Relaxed surfaces of LiCsK2Ge3Si (Pnma)

Miller indices refer to the conventional cell with roughly a = 7.9 Å, b = 9.9 Å, c = 12.7 Å. A slab's termination, or an adsorbate's site, needn't be the most stable one. Unless it was free, the lattice is the bulk crystal's, which may come from another functional.

A (001) slab (4 Cs, 12 Ge, 8 K, 4 Li and 4 Si atoms), relaxed in r2SCAN:
32
Lattice="7.9098 0 0 0 9.8837 0 0 0 27.5502" pbc="T T F"
K 1.461 0.438 8.37
K 1.461 4.504 8.37
Cs 6.552 7.413 9.066
Ge 4.003 2.471 9.312
Si 2.751 7.413 9.525
Ge 6.201 1.214 9.673
Ge 6.201 3.728 9.673
Li 3.985 0.053 10.661
Li 3.985 4.888 10.661
Ge 1.674 6.158 11.386
Ge 1.674 8.668 11.386
Si 5.138 2.471 11.581
Ge 3.895 7.413 11.761
Cs 1.108 2.471 12.018
K 6.597 5.509 12.95
K 6.597 9.316 12.95
K 2.642 5.509 14.6
K 2.642 9.316 14.6
Cs 5.063 2.471 15.532
Ge 7.85 7.413 15.79
Si 1.183 2.471 15.969
Ge 5.629 6.158 16.165
Ge 5.629 8.668 16.165
Li 0.03 0.053 16.889
Li 0.03 4.888 16.889
Ge 2.246 1.214 17.877
Ge 2.246 3.728 17.877
Si 6.706 7.413 18.025
Ge 0.048 2.471 18.238
Cs 2.598 7.413 18.484
K 5.416 0.438 19.18
K 5.416 4.504 19.18

A (101) slab (8 Cs, 24 Ge, 16 K, 8 Li and 8 Si atoms), relaxed in r2SCAN with the first 22 atoms held:
64
Lattice="9.8837 0 0 0 15.0168 0 0 0 29.8272" pbc="T T F"
K 5.514 7.418 12.7
K 9.312 7.418 12.7
Ge 1.219 1.518 13.231
Ge 3.723 1.518 13.231
Si 2.471 3.679 13.219
Cs 7.413 0.663 13.341
Ge 1.219 10.296 14.018
Ge 3.723 10.296 14.018
Cs 7.413 10.579 14.833
K 0.572 13.555 14.914
K 4.37 13.555 14.914
K 5.514 3.98 15.221
K 9.312 3.98 15.221
Cs 2.471 6.956 15.302
Ge 6.161 7.238 16.117
Ge 8.665 7.238 16.117
Cs 2.471 1.855 16.794
Ge 6.161 1 16.904
Ge 8.665 1 16.904
Si 7.413 13.856 16.916
K 0.572 10.116 17.435
K 4.37 10.116 17.435
K 4.679 2.58 8.459
K 8.653 8.182 8.625
Cs 2.295 11.389 8.721
K 4.932 8.365 9.317
Ge 6.103 11.51 9.337
Ge 8.586 11.559 9.339
Ge 8.636 5.118 10.013
Ge 6.125 5.178 10.062
Si 7.398 3.005 10.224
Cs 2.297 5.821 10.228
K 9.537 14.996 10.292
K 4.402 14.264 10.962
Ge 2.477 2.25 11.088
Ge 7.385 9.984 11.056
Si 7.334 12.426 11.335
Li 9.862 3.341 11.634
Li 9.833 11.022 11.713
Li 4.937 3.405 11.773
Li 4.948 10.967 11.765
Si 2.491 9.36 12.03
Ge 7.394 4.519 12.226
Ge 2.453 11.856 12.372
Ge 2.471 13.054 17.736
Ge 7.412 5.686 17.76
Si 7.413 8.212 18.019
Li 0.022 6.498 18.388
Li 4.92 6.499 18.388
Li 4.947 14.182 18.442
Li 9.878 14.181 18.442
Si 2.471 5.06 18.763
Ge 2.471 7.509 18.877
Ge 7.413 0.257 19.016
Si 2.471 14.604 19.7
K 0.092 2.669 19.807
K 4.855 2.673 19.805
Ge 1.233 12.452 19.971
Ge 3.709 12.452 19.971
Cs 7.413 11.771 20.192
Ge 1.234 6.111 20.716
Ge 3.708 6.112 20.716
Cs 7.413 6.701 21.354
K 2.471 9.492 21.388

A (010) slab (8 Cs, 24 Ge, 16 K, 8 Li and 8 Si atoms), relaxed in r2SCAN:
64
Lattice="7.9098 0 0 0 12.7648 0 0 0 36.1474" pbc="T T F"
Li 4.457 5.949 8.305
K 1.176 9.244 8.956
K 4.994 10.495 9.197
Ge 6.341 7.232 9.259
Ge 1.947 12.47 9.358
Cs 1.125 4.797 10.347
Ge 3.953 7.496 10.358
Cs 5.033 1.533 10.568
Si 5.273 5.35 10.601
Ge 7.841 11.741 10.768
Si 1.059 1.173 11.097
Ge 6.134 7.375 11.729
Ge 2.28 11.893 11.871
K 1.339 8.748 12.548
K 5.26 10.484 12.8
Li 3.99 6.316 12.955
Li 0.051 12.711 13.287
K 6.768 3.819 13.547
K 2.673 2.296 13.887
Ge 1.729 5.607 14.125
Ge 5.692 0.726 14.543
Ge 3.932 5.141 15.403
Si 2.845 7.405 15.45
Cs 6.758 7.733 15.487
Cs 2.812 11.316 15.705
Ge 7.888 1.129 15.803
Si 6.826 11.622 15.767
Ge 1.699 5.515 16.631
Ge 5.671 0.656 17.05
K 6.561 3.938 17.368
K 2.7 2.352 17.66
Li 3.924 6.354 17.884
Li 0.031 12.737 18.263
K 1.255 8.735 18.487
K 5.303 10.32 18.78
Ge 6.194 7.039 19.098
Ge 2.256 11.897 19.517
Ge 3.976 7.512 20.344
Cs 1.143 4.933 20.442
Si 5.039 5.24 20.38
Si 1.11 1.023 20.697
Cs 5.106 1.35 20.66
Ge 0.023 11.523 20.745
Ge 6.173 7.109 21.605
Ge 2.226 11.99 22.022
K 1.282 8.679 22.261
K 5.097 10.202 22.601
Li 3.904 6.329 22.861
Li 7.875 12.699 23.193
K 6.605 4.102 23.347
K 2.616 2.366 23.599
Ge 1.675 5.511 24.276
Ge 5.731 0.993 24.418
Si 2.896 7.556 25.051
Ge 4.024 5.359 25.38
Si 6.592 11.732 25.546
Cs 6.831 7.915 25.58
Ge 0.002 1.114 25.789
Cs 2.83 11.179 25.801
Ge 2.008 6.088 26.789
Ge 5.523 0.85 26.888
K 6.87 4.113 26.951
K 2.779 2.862 27.191
Li 7.408 12.332 27.842

A (011) slab (8 Cs, 24 Ge, 16 K, 8 Li and 8 Si atoms), relaxed in r2SCAN:
64
Lattice="7.9098 0 0 0 16.144 0 0 0 32.0098" pbc="T T F"
Li 0.518 0.73 7.886
Cs 5.004 2.685 9.105
Cs 6.917 10.686 9.198
Ge 1.994 8.567 9.342
Ge 2.362 0.203 9.432
Si 1.269 2.504 9.492
Si 2.9 10.796 9.763
K 4.599 13.95 10
K 6.906 6.852 10.313
Ge 7.876 0.516 10.437
K 2.621 5.564 10.9
Ge 4 8.823 10.884
K 1.19 13.493 11.244
Ge 2.098 1.435 11.571
Ge 1.67 9.693 11.663
Li 7.889 3.016 11.917
Li 3.884 11.13 12.267
Ge 5.625 4.354 12.377
Ge 6.141 12.589 12.699
K 5.322 0.628 12.806
Ge 7.855 5.403 13.203
K 6.576 8.983 13.253
Ge 3.934 13.655 13.477
K 2.636 7.548 14.044
K 1.234 15.75 14.308
Ge 5.628 5.815 14.413
Si 6.731 3.563 14.481
Ge 6.165 14.076 14.725
Cs 2.782 3.335 14.781
Si 5.04 11.85 14.815
Cs 1.113 11.536 14.952
Li 7.872 5.946 15.877
Li 3.917 14.228 16.133
Cs 5.068 8.638 17.058
Cs 6.737 0.695 17.229
Si 1.085 8.324 17.194
Ge 2.21 6.098 17.285
Si 2.776 0.467 17.529
Ge 1.673 14.359 17.597
K 5.189 4.424 17.701
K 6.591 12.626 17.966
Ge 7.889 6.519 18.533
K 2.621 11.191 18.756
Ge 3.9 14.771 18.806
K 1.367 3.402 19.203
Ge 2.186 7.585 19.311
Ge 1.67 15.82 19.632
Li 7.839 9.044 19.742
Li 3.934 1.014 20.093
Ge 5.625 10.481 20.347
Ge 6.053 2.595 20.439
K 5.145 6.681 20.766
Ge 0.045 11.351 21.125
K 6.576 14.61 21.11
Ge 3.921 3.514 21.572
K 2.951 13.322 21.697
K 0.644 6.224 22.009
Si 6.855 9.378 22.247
Si 5.224 1.526 22.518
Ge 6.317 3.828 22.578
Ge 5.949 11.607 22.668
Cs 2.962 9.488 22.812
Cs 1.049 1.345 22.905
Li 4.473 3.3 24.124
